Relaxed structures: P6/mmm YB2(10-10) on Pnma Cd2GeAs4(100)

8 cells of YB2(10-10) on 1 of Cd2GeAs4(100), with [0001] along [010]; the film is strained by −3.4% and −3.9% in the plane and +1.3% along its normal. The learned potential PET-MAD placed the film on the substrate, for up to three pairs of terminations. DFT then relaxed up to 6 Å on each side of the interface, with the rest of the substrate held and the rest of the film rigid, and the same atoms of each slab alone.

The interface (56 As, 80 B, 28 Cd, 14 Ge and 40 Y atoms), relaxed in r2SCAN+rVV10:
218
Lattice="7.4164 0 0 0 12.7301 0 0 0 51.84" pbc="T T F"
As 1.854 12.379 6.614
Ge 5.564 5.443 6.786
As 1.857 5.374 6.9
As 3.788 8.623 7.223
As 7.34 8.62 7.22
Cd 0.331 1.641 7.515
Cd 3.379 1.635 7.52
As 3.714 4.215 7.98
As 7.415 4.215 7.979
Ge 1.857 7.505 8.187
Cd 0.101 11.1 8.255
Cd 3.604 11.102 8.257
As 5.566 0.368 8.393
As 5.563 7.472 8.408
As 1.854 0.993 10.473
Cd 0.178 4.727 10.561
Cd 3.529 4.726 10.562
As 1.855 6.883 10.575
Ge 5.564 1.029 10.696
As 3.794 10.509 10.926
As 7.333 10.507 10.927
As 0.098 2.228 11.588
As 3.61 2.228 11.588
Ge 1.854 11.678 11.839
As 5.562 5.852 11.938
Cd 3.898 8.021 11.929
Cd 7.226 8.021 11.929
As 5.562 11.749 12.091
As 1.854 5.384 14.05
Cd 0.19 1.656 14.212
Cd 3.518 1.656 14.212
As 1.854 12.217 14.203
Ge 5.562 5.313 14.302
As 3.806 8.593 14.553
As 7.318 8.593 14.553
As 0.098 4.137 15.203
As 3.61 4.137 15.203
Ge 1.854 7.417 15.454
Cd 3.898 11.075 15.544
Cd 7.226 11.075 15.544
As 5.562 0.513 15.553
As 5.562 7.346 15.706
As 1.854 0.981 17.665
Cd 0.19 4.71 17.827
Cd 3.518 4.71 17.827
As 1.854 6.878 17.818
Ge 5.562 1.052 17.917
As 3.806 10.502 18.168
As 7.318 10.502 18.168
As 0.098 2.228 18.818
As 3.61 2.228 18.818
Ge 1.854 11.678 19.069
As 5.562 5.852 19.168
Cd 3.898 8.021 19.159
Cd 7.226 8.021 19.159
As 5.562 11.749 19.322
As 1.854 5.384 21.28
Cd 0.19 1.656 21.442
Cd 3.518 1.656 21.442
As 1.854 12.217 21.433
Ge 5.562 5.313 21.532
As 3.806 8.593 21.783
As 7.318 8.593 21.783
As 0.098 4.137 22.433
As 3.61 4.137 22.433
Ge 1.854 7.417 22.684
As 5.562 0.513 22.783
Cd 3.898 11.075 22.774
Cd 7.226 11.075 22.774
As 5.562 7.346 22.937
As 1.854 0.981 24.895
As 1.854 6.878 25.048
Ge 5.562 1.052 25.147
Cd 0.19 4.71 25.057
Cd 3.518 4.71 25.057
As 3.806 10.502 25.398
As 7.318 10.502 25.398
As 0.093 2.24 26.01
As 3.613 2.231 26.055
Cd 7.147 8.004 26.321
Ge 1.868 11.682 26.294
Cd 3.877 7.996 26.357
As 5.547 5.779 26.465
As 5.562 11.744 26.561
Cd 0.135 1.617 28.572
As 1.822 12.338 28.602
Cd 3.728 1.424 28.664
As 1.891 5.225 28.656
Ge 5.524 5.12 28.823
As 3.301 8.546 28.911
As 6.989 8.554 28.971
As 0.139 3.958 29.744
As 3.678 3.85 29.797
As 5.109 7.279 29.929
Ge 1.474 7.267 29.967
Cd 6.16 10.691 30.277
As 5.881 0.553 30.386
Cd 2.655 10.724 30.422
B 0.322 0.811 31.644
B 4.399 0.793 31.825
B 0.488 4.006 31.762
B 4.25 3.997 31.774
B 4.397 7.182 31.849
B 0.681 7.154 31.865
B 0.647 10.282 31.857
B 4.365 10.339 31.973
B 0.567 11.9 32.067
B 0.512 2.398 32.45
B 4.266 2.389 32.547
B 4.304 5.577 32.524
B 0.582 5.573 32.554
B 0.604 8.744 32.599
B 4.352 8.769 32.624
B 4.281 11.928 32.609
Y 2.354 0.767 33.307
Y 6.155 0.787 33.526
Y 2.39 3.973 33.461
Y 6.101 3.988 33.485
Y 2.52 7.156 33.493
Y 6.223 7.158 33.519
Y 2.446 10.349 33.548
Y 6.215 10.381 33.535
B 0.574 2.375 34.518
B 4.263 2.373 34.511
B 0.593 5.56 34.542
B 4.292 5.565 34.539
B 0.605 8.753 34.55
B 4.258 11.952 34.547
B 4.315 8.758 34.561
B 0.595 11.938 34.757
B 4.28 0.807 35.42
B 0.586 3.97 35.422
B 4.277 3.974 35.419
B 0.59 0.8 35.452
B 0.604 7.151 35.453
B 4.309 7.153 35.454
B 0.604 10.349 35.488
B 4.296 10.342 35.458
Y 2.437 2.383 36.416
Y 6.138 2.394 36.422
Y 2.444 5.564 36.427
Y 6.148 5.557 36.424
Y 2.45 8.747 36.434
Y 6.153 8.75 36.44
Y 6.117 11.937 36.443
Y 2.465 11.942 36.454
B 0.589 0.794 37.422
B 4.297 0.794 37.422
B 0.589 3.977 37.422
B 4.297 3.977 37.422
B 0.589 7.159 37.422
B 4.297 7.159 37.422
B 0.589 10.342 37.422
B 4.297 10.342 37.422
B 0.589 2.385 38.348
B 4.297 2.385 38.348
B 0.589 5.568 38.348
B 4.297 5.568 38.348
B 0.589 8.75 38.348
B 4.297 8.75 38.348
B 0.589 11.933 38.348
B 4.297 11.933 38.348
Y 2.443 0.793 39.331
Y 6.151 0.793 39.331
Y 2.443 3.976 39.331
Y 6.151 3.976 39.331
Y 2.443 7.158 39.331
Y 6.151 7.158 39.331
Y 2.443 10.341 39.331
Y 6.151 10.341 39.331
B 0.588 2.384 40.312
B 4.296 2.384 40.312
B 0.588 5.567 40.312
B 4.296 5.567 40.312
B 0.588 8.749 40.312
B 4.296 8.749 40.312
B 0.588 11.932 40.312
B 4.296 11.932 40.312
B 0.588 0.793 41.206
B 4.296 0.793 41.206
B 0.588 3.976 41.206
B 4.296 3.976 41.206
B 0.588 7.158 41.206
B 4.296 7.158 41.206
B 0.588 10.341 41.206
B 4.296 10.341 41.206
Y 2.442 2.384 42.25
Y 6.151 2.384 42.25
Y 2.442 5.567 42.25
Y 6.151 5.567 42.25
Y 2.442 8.749 42.25
Y 6.151 8.749 42.25
Y 2.442 11.932 42.25
Y 6.151 11.932 42.25
B 0.586 0.793 43.237
B 4.294 0.793 43.237
B 0.586 3.975 43.237
B 4.294 3.975 43.237
B 0.586 7.158 43.237
B 4.294 7.158 43.237
B 0.586 10.34 43.237
B 4.294 10.34 43.237
B 0.588 2.384 44.07
B 4.296 2.384 44.07
B 0.588 5.566 44.07
B 4.296 5.566 44.07
B 0.588 8.749 44.07
B 4.296 8.749 44.07
B 0.588 11.931 44.07
B 4.296 11.931 44.07
Y 2.444 0.792 45.243
Y 6.152 0.792 45.243
Y 2.444 3.975 45.243
Y 6.152 3.975 45.243
Y 2.444 7.157 45.243
Y 6.152 7.157 45.243
Y 2.444 10.34 45.243
Y 6.152 10.34 45.243

The strained slab of P6/mmm YB2(10-10) alone (80 B and 40 Y atoms), relaxed in r2SCAN+rVV10:
120
Lattice="7.4164 0 0 0 12.7301 0 0 0 28" pbc="T T F"
B 0.587 0.783 6.917
B 0.587 3.966 6.917
B 0.587 7.149 6.917
B 0.587 10.331 6.917
B 0.587 2.375 7.111
B 0.587 5.557 7.111
B 0.587 8.74 7.111
B 0.587 11.922 7.111
B 4.295 0.784 7.824
B 4.295 3.967 7.822
B 4.295 7.149 7.822
B 4.295 10.331 7.823
B 4.295 2.376 8.274
B 4.295 5.558 8.274
B 4.295 8.74 8.274
B 4.295 11.922 8.273
Y 2.15 0.784 9.083
Y 6.44 0.784 9.083
Y 2.15 3.967 9.083
Y 6.44 3.966 9.083
Y 2.15 7.149 9.083
Y 6.44 7.149 9.083
Y 2.15 10.331 9.083
Y 6.44 10.331 9.083
B 4.295 2.375 10.169
B 4.295 5.557 10.169
B 4.295 8.74 10.169
B 4.295 11.923 10.169
B 0.587 2.375 10.508
B 0.587 5.558 10.508
B 0.587 8.74 10.508
B 0.587 11.923 10.508
B 4.295 0.784 11.017
B 4.295 3.966 11.017
B 4.295 7.149 11.016
B 4.295 10.332 11.017
B 0.587 0.784 11.328
B 0.587 3.966 11.328
B 0.587 7.149 11.328
B 0.587 10.331 11.328
Y 2.488 2.375 12.134
Y 6.103 2.375 12.134
Y 2.488 5.558 12.134
Y 6.103 5.558 12.134
Y 2.488 8.74 12.134
Y 6.103 8.74 12.134
Y 2.488 11.923 12.134
Y 6.103 11.923 12.134
B 0.587 0.784 13.151
B 4.295 0.784 13.151
B 0.587 3.967 13.151
B 4.295 3.967 13.151
B 0.587 7.149 13.151
B 4.295 7.149 13.151
B 0.587 10.332 13.151
B 4.295 10.332 13.151
B 0.587 2.375 14.077
B 4.295 2.375 14.077
B 0.587 5.557 14.077
B 4.295 5.557 14.077
B 0.587 8.74 14.077
B 4.295 8.74 14.077
B 0.587 11.923 14.077
B 4.295 11.923 14.077
Y 2.441 0.783 15.059
Y 6.149 0.783 15.059
Y 2.441 3.966 15.059
Y 6.149 3.966 15.059
Y 2.441 7.148 15.059
Y 6.149 7.148 15.059
Y 2.441 10.331 15.059
Y 6.149 10.331 15.059
B 0.586 2.374 16.04
B 4.294 2.374 16.04
B 0.586 5.557 16.04
B 4.294 5.557 16.04
B 0.586 8.739 16.04
B 4.294 8.739 16.04
B 0.586 11.922 16.04
B 4.294 11.922 16.04
B 0.586 0.783 16.934
B 4.294 0.783 16.934
B 0.586 3.966 16.934
B 4.294 3.966 16.934
B 0.586 7.148 16.934
B 4.294 7.148 16.934
B 0.586 10.331 16.934
B 4.294 10.331 16.934
Y 2.44 2.374 17.979
Y 6.149 2.374 17.979
Y 2.44 5.556 17.979
Y 6.149 5.556 17.979
Y 2.44 8.739 17.979
Y 6.149 8.739 17.979
Y 2.44 11.921 17.979
Y 6.149 11.921 17.979
B 0.584 0.783 18.966
B 4.292 0.783 18.966
B 0.584 3.965 18.966
B 4.292 3.965 18.966
B 0.584 7.148 18.966
B 4.292 7.148 18.966
B 0.584 10.33 18.966
B 4.292 10.33 18.966
B 0.586 2.373 19.799
B 4.294 2.373 19.799
B 0.586 5.556 19.799
B 4.294 5.556 19.799
B 0.586 8.739 19.799
B 4.294 8.739 19.799
B 0.586 11.921 19.799
B 4.294 11.921 19.799
Y 2.442 0.782 20.972
Y 6.15 0.782 20.972
Y 2.442 3.965 20.972
Y 6.15 3.965 20.972
Y 2.442 7.147 20.972
Y 6.15 7.147 20.972
Y 2.442 10.329 20.972
Y 6.15 10.329 20.972

The interface (56 As, 80 B, 28 Cd, 14 Ge and 40 Y atoms), relaxed in r2SCAN+rVV10:
218
Lattice="7.4164 0 0 0 12.7301 0 0 0 53.76" pbc="T T F"
As 1.854 12.379 7.273
Ge 5.564 5.443 7.446
As 1.857 5.374 7.56
As 3.788 8.623 7.883
As 7.34 8.62 7.879
Cd 0.331 1.641 8.174
Cd 3.379 1.635 8.179
As 3.714 4.215 8.64
As 7.415 4.215 8.639
Ge 1.857 7.505 8.847
Cd 0.101 11.1 8.915
Cd 3.604 11.102 8.917
As 5.566 0.368 9.052
As 5.563 7.472 9.068
As 1.854 0.993 11.133
Cd 0.178 4.727 11.22
Cd 3.529 4.726 11.222
As 1.855 6.883 11.235
Ge 5.564 1.029 11.356
As 3.794 10.509 11.585
As 7.333 10.507 11.586
As 0.098 2.228 12.248
As 3.61 2.228 12.248
Ge 1.854 11.678 12.498
As 5.562 5.852 12.598
Cd 3.898 8.021 12.589
Cd 7.226 8.021 12.589
As 5.562 11.749 12.751
As 1.854 5.384 14.709
Cd 0.19 1.656 14.871
Cd 3.518 1.656 14.871
As 1.854 12.217 14.863
Ge 5.562 5.313 14.962
As 3.806 8.593 15.212
As 7.318 8.593 15.212
As 0.098 4.137 15.863
As 3.61 4.137 15.863
Ge 1.854 7.417 16.114
As 5.562 0.513 16.213
Cd 3.898 11.075 16.204
Cd 7.226 11.075 16.204
As 5.562 7.346 16.366
As 1.854 0.981 18.324
Cd 0.19 4.71 18.487
Cd 3.518 4.71 18.487
As 1.854 6.878 18.478
Ge 5.562 1.052 18.577
As 3.806 10.502 18.828
As 7.318 10.502 18.828
As 0.098 2.228 19.478
As 3.61 2.228 19.478
Ge 1.854 11.678 19.729
As 5.562 5.852 19.828
Cd 3.898 8.021 19.819
Cd 7.226 8.021 19.819
As 5.562 11.749 19.981
As 1.854 5.384 21.94
Cd 0.19 1.656 22.102
Cd 3.518 1.656 22.102
As 1.854 12.217 22.093
Ge 5.562 5.313 22.192
As 3.806 8.593 22.443
As 7.318 8.593 22.443
As 0.098 4.137 23.093
As 3.61 4.137 23.093
Ge 1.854 7.417 23.344
As 5.562 0.513 23.443
Cd 3.898 11.075 23.434
Cd 7.226 11.075 23.434
As 5.562 7.346 23.596
As 1.854 0.981 25.555
Cd 0.19 4.71 25.717
Cd 3.518 4.71 25.717
As 1.854 6.878 25.708
Ge 5.562 1.052 25.807
As 3.806 10.502 26.058
As 7.318 10.502 26.058
As 0.088 2.228 26.673
As 3.623 2.225 26.726
Cd 3.999 7.988 26.78
As 5.618 5.856 27.018
Ge 1.848 11.692 26.993
Cd 7.292 8.06 27.155
As 5.562 11.724 27.216
As 1.727 4.936 28.856
Cd 7.286 1.494 29.203
Cd 3.807 1.46 29.337
Ge 5.483 5.14 29.322
As 3.291 8.269 29.349
As 1.811 12.425 29.339
As 7.185 8.753 29.802
Cd 5.358 10.884 30.177
As 0.004 3.977 30.279
As 3.516 4.041 30.284
Ge 1.582 6.892 30.377
As 5.248 7.318 30.52
Cd 2.474 10.352 30.738
As 5.756 0.831 31.31
Y 0.314 2.466 32.841
Y 3.958 2.502 32.842
Y 0.327 8.724 32.834
Y 0.326 11.96 32.793
Y 0.352 5.591 32.88
Y 4.029 5.63 32.873
Y 4.129 8.754 32.868
Y 4.022 11.968 32.88
B 2.177 0.844 34.005
B 5.872 4.022 34.038
B 5.914 10.377 34.029
B 5.913 0.84 34.121
B 2.159 4.032 34.063
B 2.212 7.204 34.084
B 5.935 7.184 34.092
B 2.169 10.363 34.072
B 5.884 2.429 34.845
B 2.175 11.972 34.832
B 5.899 11.968 34.831
B 2.173 2.431 34.881
B 2.188 5.616 34.908
B 5.896 5.613 34.909
B 2.196 8.787 34.853
B 5.911 8.788 34.898
Y 0.346 0.832 35.84
Y 4.025 0.829 35.837
Y 0.325 10.387 35.841
Y 4.052 10.381 35.842
Y 0.32 4.016 35.86
Y 4.035 4.019 35.86
Y 0.342 7.202 35.873
Y 4.054 7.208 35.869
B 2.182 2.421 36.878
B 5.889 2.417 36.892
B 2.187 5.61 36.888
B 5.895 5.606 36.889
B 2.189 8.805 36.896
B 5.901 8.8 36.891
B 2.183 11.969 36.887
B 5.894 11.978 36.899
B 2.187 0.836 37.779
B 5.892 0.835 37.779
B 2.184 4.019 37.787
B 5.891 4.017 37.79
B 2.188 7.201 37.791
B 5.897 7.201 37.797
B 2.186 10.385 37.779
B 5.893 10.384 37.788
Y 0.331 2.427 38.768
Y 4.04 2.427 38.768
Y 0.331 5.609 38.768
Y 4.04 5.609 38.768
Y 0.331 8.792 38.768
Y 4.04 8.792 38.768
Y 0.331 11.975 38.768
Y 4.04 11.975 38.768
B 2.186 0.837 39.751
B 5.894 0.837 39.751
B 2.186 4.019 39.751
B 5.894 4.019 39.751
B 2.186 7.202 39.751
B 5.894 7.202 39.751
B 2.186 10.384 39.751
B 5.894 10.384 39.751
B 2.185 2.427 40.677
B 5.894 2.427 40.677
B 2.185 5.61 40.677
B 5.894 5.61 40.677
B 2.185 8.792 40.677
B 5.894 8.792 40.677
B 2.185 11.975 40.677
B 5.894 11.975 40.677
Y 0.332 0.835 41.687
Y 4.04 0.835 41.687
Y 0.332 4.017 41.687
Y 4.04 4.017 41.687
Y 0.332 7.2 41.687
Y 4.04 7.2 41.687
Y 0.332 10.382 41.687
Y 4.04 10.382 41.687
B 2.183 2.426 42.708
B 5.891 2.426 42.708
B 2.183 5.608 42.708
B 5.891 5.608 42.708
B 2.183 8.791 42.708
B 5.891 8.791 42.708
B 2.183 11.973 42.708
B 5.891 11.973 42.708
B 2.187 0.835 43.442
B 5.896 0.835 43.442
B 2.187 4.017 43.442
B 5.896 4.017 43.442
B 2.187 7.2 43.442
B 5.896 7.2 43.442
B 2.187 10.382 43.442
B 5.896 10.382 43.442
Y 0.329 2.426 44.783
Y 4.037 2.426 44.783
Y 0.329 5.608 44.783
Y 4.037 5.608 44.783
Y 0.329 8.791 44.783
Y 4.037 8.791 44.783
Y 0.329 11.973 44.783
Y 4.037 11.973 44.783
B 2.177 0.832 46.209
B 5.885 0.832 46.209
B 2.177 4.014 46.209
B 5.885 4.014 46.209
B 2.177 7.197 46.209
B 5.885 7.197 46.209
B 2.177 10.379 46.209
B 5.885 10.379 46.209
B 2.178 2.423 46.515
B 5.886 2.423 46.515
B 2.178 5.605 46.515
B 5.886 5.605 46.515
B 2.178 8.788 46.515
B 5.886 8.788 46.515
B 2.178 11.97 46.515
B 5.886 11.97 46.515

The strained slab of P6/mmm YB2(10-10) alone (80 B and 40 Y atoms), relaxed in r2SCAN+rVV10:
120
Lattice="7.4164 0 0 0 12.7301 0 0 0 26.88" pbc="T T F"
Y 0.339 2.428 6.672
Y 4.047 2.428 6.672
Y 0.338 5.61 6.672
Y 4.047 5.61 6.672
Y 0.339 8.793 6.672
Y 4.047 8.793 6.672
Y 0.339 11.976 6.672
Y 4.047 11.976 6.672
B 2.192 0.837 7.789
B 5.901 0.837 7.789
B 2.192 4.019 7.789
B 5.901 4.019 7.789
B 2.192 7.202 7.789
B 5.901 7.202 7.789
B 2.192 10.384 7.789
B 5.901 10.384 7.789
B 2.192 2.428 8.622
B 5.901 2.428 8.622
B 2.192 5.61 8.621
B 5.901 5.61 8.622
B 2.192 8.793 8.621
B 5.901 8.793 8.621
B 2.192 11.975 8.622
B 5.901 11.975 8.622
Y 0.338 0.837 9.602
Y 4.047 0.837 9.602
Y 0.338 4.019 9.602
Y 4.046 4.019 9.602
Y 0.338 7.202 9.602
Y 4.046 7.202 9.602
Y 0.338 10.384 9.602
Y 4.046 10.384 9.602
B 2.192 2.428 10.639
B 5.901 2.428 10.639
B 2.192 5.61 10.639
B 5.901 5.61 10.639
B 2.192 8.793 10.639
B 5.901 8.793 10.639
B 2.192 11.975 10.639
B 5.901 11.975 10.639
B 2.192 0.837 11.532
B 5.901 0.837 11.532
B 2.192 4.019 11.532
B 5.901 4.019 11.532
B 2.192 7.202 11.532
B 5.901 7.202 11.532
B 2.192 10.384 11.532
B 5.901 10.384 11.532
Y 0.338 2.428 12.522
Y 4.046 2.428 12.522
Y 0.338 5.61 12.522
Y 4.046 5.61 12.522
Y 0.338 8.793 12.522
Y 4.046 8.793 12.522
Y 0.338 11.975 12.522
Y 4.046 11.975 12.522
B 2.193 0.837 13.505
B 5.901 0.837 13.505
B 2.193 4.02 13.505
B 5.901 4.02 13.505
B 2.193 7.202 13.505
B 5.901 7.202 13.505
B 2.193 10.385 13.505
B 5.901 10.385 13.505
B 2.192 2.428 14.431
B 5.901 2.428 14.431
B 2.192 5.611 14.431
B 5.901 5.611 14.431
B 2.192 8.793 14.431
B 5.901 8.793 14.431
B 2.192 11.976 14.431
B 5.901 11.976 14.431
Y 0.339 0.836 15.441
Y 4.047 0.836 15.441
Y 0.339 4.018 15.441
Y 4.047 4.018 15.441
Y 0.339 7.201 15.441
Y 4.047 7.201 15.441
Y 0.339 10.383 15.441
Y 4.047 10.383 15.441
B 2.189 2.427 16.462
B 5.898 2.427 16.462
B 2.189 5.609 16.462
B 5.898 5.609 16.462
B 2.189 8.792 16.462
B 5.898 8.792 16.462
B 2.189 11.974 16.462
B 5.898 11.974 16.462
B 2.194 0.835 17.196
B 5.902 0.835 17.196
B 2.194 4.018 17.196
B 5.902 4.018 17.196
B 2.194 7.2 17.196
B 5.902 7.2 17.196
B 2.194 10.383 17.196
B 5.902 10.383 17.196
Y 0.335 2.426 18.537
Y 4.044 2.426 18.537
Y 0.335 5.609 18.537
Y 4.044 5.609 18.537
Y 0.335 8.791 18.537
Y 4.044 8.791 18.537
Y 0.335 11.974 18.537
Y 4.044 11.974 18.537
B 2.184 0.832 19.963
B 5.892 0.832 19.963
B 2.184 4.015 19.963
B 5.892 4.015 19.963
B 2.184 7.197 19.963
B 5.892 7.197 19.963
B 2.184 10.38 19.963
B 5.892 10.38 19.963
B 2.185 2.424 20.269
B 5.893 2.424 20.269
B 2.185 5.606 20.269
B 5.893 5.606 20.269
B 2.185 8.789 20.269
B 5.893 8.789 20.269
B 2.185 11.971 20.269
B 5.893 11.971 20.269

The interface (56 As, 80 B, 28 Cd, 14 Ge and 40 Y atoms), relaxed in r2SCAN+rVV10:
218
Lattice="7.4164 0 0 0 12.7301 0 0 0 51.2" pbc="T T F"
As 1.854 12.379 6.626
Ge 5.564 5.443 6.798
As 1.857 5.374 6.912
As 3.788 8.623 7.235
As 7.34 8.62 7.232
Cd 0.331 1.641 7.527
Cd 3.379 1.635 7.532
As 3.714 4.215 7.992
As 7.415 4.215 7.991
Ge 1.857 7.505 8.199
Cd 0.101 11.1 8.267
Cd 3.604 11.102 8.269
As 5.566 0.368 8.405
As 5.563 7.472 8.42
As 1.854 0.993 10.485
Cd 0.178 4.727 10.573
Cd 3.529 4.726 10.574
As 1.855 6.883 10.587
Ge 5.564 1.029 10.708
As 3.794 10.509 10.938
As 7.333 10.507 10.939
As 0.098 2.228 11.6
As 3.61 2.228 11.6
As 5.562 5.852 11.95
Cd 3.898 8.021 11.941
Cd 7.226 8.021 11.941
Ge 1.854 11.678 11.851
As 5.562 11.749 12.103
As 1.854 5.384 14.062
Cd 0.19 1.656 14.224
Cd 3.518 1.656 14.224
As 1.854 12.217 14.215
Ge 5.562 5.313 14.314
As 3.806 8.593 14.565
As 7.318 8.593 14.565
As 0.098 4.137 15.215
As 3.61 4.137 15.215
Ge 1.854 7.417 15.466
As 5.562 0.513 15.565
Cd 3.898 11.075 15.556
Cd 7.226 11.075 15.556
As 5.562 7.346 15.718
As 1.854 0.981 17.677
Cd 0.19 4.71 17.839
Cd 3.518 4.71 17.839
As 1.854 6.878 17.83
Ge 5.562 1.052 17.929
As 3.806 10.502 18.18
As 7.318 10.502 18.18
As 0.098 2.228 18.83
As 3.61 2.228 18.83
Ge 1.854 11.678 19.081
As 5.562 5.852 19.18
Cd 3.898 8.021 19.171
Cd 7.226 8.021 19.171
As 5.562 11.749 19.333
As 1.854 5.384 21.292
As 1.854 12.217 21.445
Cd 0.19 1.656 21.454
Cd 3.518 1.656 21.454
Ge 5.562 5.313 21.544
As 3.806 8.593 21.795
As 7.318 8.593 21.795
As 0.098 4.137 22.445
As 3.61 4.137 22.445
Ge 1.854 7.417 22.696
As 5.562 0.513 22.795
Cd 3.898 11.075 22.786
Cd 7.226 11.075 22.786
As 5.562 7.346 22.948
As 1.854 0.981 24.907
Cd 0.19 4.71 25.069
Cd 3.518 4.71 25.069
As 1.854 6.878 25.06
Ge 5.562 1.052 25.159
As 3.806 10.502 25.41
As 7.318 10.502 25.41
As 0.08 2.243 26.078
As 3.611 2.232 26.066
Cd 7.132 7.981 26.275
Ge 1.868 11.667 26.282
As 5.563 11.729 26.547
As 5.5 5.846 26.584
Cd 3.832 8.043 26.587
Cd 7.382 1.468 28.628
As 1.934 12.339 28.568
Cd 3.695 1.577 28.664
As 2.384 4.74 28.734
As 0.684 8.344 28.738
Cd 5.534 9.967 28.81
Ge 5.969 5.416 28.969
As 3.173 8.805 29.184
Ge 0.789 6.129 29.831
Cd 0.485 10.768 29.946
As 5.331 3.282 29.951
As 5.558 0.034 30.135
As 4.835 7.2 30.206
As 1.585 3.031 30.251
Y 3.342 11.336 31.099
Y 3.41 4.994 31.596
Y 7.253 8.266 31.653
B 4.721 0.897 31.88
B 4.695 2.7 31.892
B 1.126 5.888 31.943
Y 6.942 1.874 32.084
B 1.145 4.115 32.059
B 1.296 10.4 32.074
B 5.066 7.301 32.231
Y 2.735 8.22 32.349
Y 6.274 5.045 32.364
Y 2.499 1.726 32.508
Y 6.307 11.372 32.513
B 5.194 8.839 32.881
B 1.495 11.826 32.923
B 4.562 0.326 33.512
B 4.544 3.355 33.482
B 0.818 6.579 33.508
B 0.791 3.519 33.609
B 4.417 6.592 33.608
B 0.762 9.873 33.584
B 4.385 9.957 33.642
B 0.677 0.263 33.709
B 4.506 5.021 34.35
B 0.838 8.212 34.327
B 4.506 11.436 34.446
B 0.774 1.872 34.476
B 4.403 1.859 34.46
B 0.669 5.059 34.51
B 4.335 8.233 34.497
B 0.629 11.419 34.555
Y 6.322 6.687 35.323
Y 2.606 0.248 35.37
Y 6.279 0.307 35.431
Y 6.31 3.448 35.38
Y 2.63 3.495 35.354
Y 2.612 6.61 35.38
Y 2.568 9.849 35.41
Y 6.315 9.771 35.363
B 0.758 1.88 36.389
B 4.408 1.878 36.392
B 4.472 5.044 36.393
B 0.714 5.062 36.397
B 0.767 8.218 36.393
B 4.422 8.243 36.39
B 0.728 11.423 36.411
B 4.471 11.423 36.387
B 0.739 0.282 37.306
B 4.447 0.282 37.306
B 0.739 3.464 37.306
B 4.447 3.464 37.306
B 0.739 6.647 37.306
B 4.447 6.647 37.306
B 0.739 9.829 37.306
B 4.447 9.829 37.306
Y 2.593 1.872 38.288
Y 6.301 1.872 38.288
Y 2.593 5.055 38.288
Y 6.301 5.055 38.288
Y 2.593 8.238 38.288
Y 6.301 8.238 38.288
Y 2.593 11.42 38.288
Y 6.301 11.42 38.288
B 0.739 0.282 39.271
B 4.448 0.282 39.271
B 0.739 3.465 39.271
B 4.448 3.465 39.271
B 0.739 6.647 39.271
B 4.448 6.647 39.271
B 0.739 9.83 39.271
B 4.448 9.83 39.271
B 0.739 1.873 40.177
B 4.447 1.873 40.177
B 0.739 5.055 40.177
B 4.447 5.055 40.177
B 0.739 8.238 40.177
B 4.447 8.238 40.177
B 0.739 11.421 40.177
B 4.447 11.421 40.177
Y 2.594 0.282 41.211
Y 6.302 0.282 41.211
Y 2.594 3.464 41.211
Y 6.302 3.464 41.211
Y 2.594 6.647 41.211
Y 6.302 6.647 41.211
Y 2.594 9.829 41.211
Y 6.302 9.829 41.211
B 0.739 1.873 42.136
B 4.447 1.873 42.136
B 0.739 5.056 42.136
B 4.447 5.056 42.136
B 0.739 8.238 42.136
B 4.447 8.238 42.136
B 0.739 11.421 42.136
B 4.447 11.421 42.136
B 0.739 0.279 42.999
B 4.447 0.279 42.999
B 0.739 3.462 42.999
B 4.447 3.462 42.999
B 0.739 6.644 42.999
B 4.447 6.644 42.999
B 0.739 9.827 42.999
B 4.447 9.827 42.999
Y 2.591 1.872 44.398
Y 6.299 1.872 44.398
Y 2.591 5.055 44.398
Y 6.299 5.055 44.398
Y 2.591 8.238 44.398
Y 6.299 8.238 44.398
Y 2.591 11.42 44.398
Y 6.299 11.42 44.398
B 0.738 0.281 44.639
B 4.446 0.281 44.639
B 0.738 3.464 44.639
B 4.446 3.464 44.639
B 0.738 6.647 44.639
B 4.446 6.647 44.639
B 0.738 9.829 44.639
B 4.446 9.829 44.639
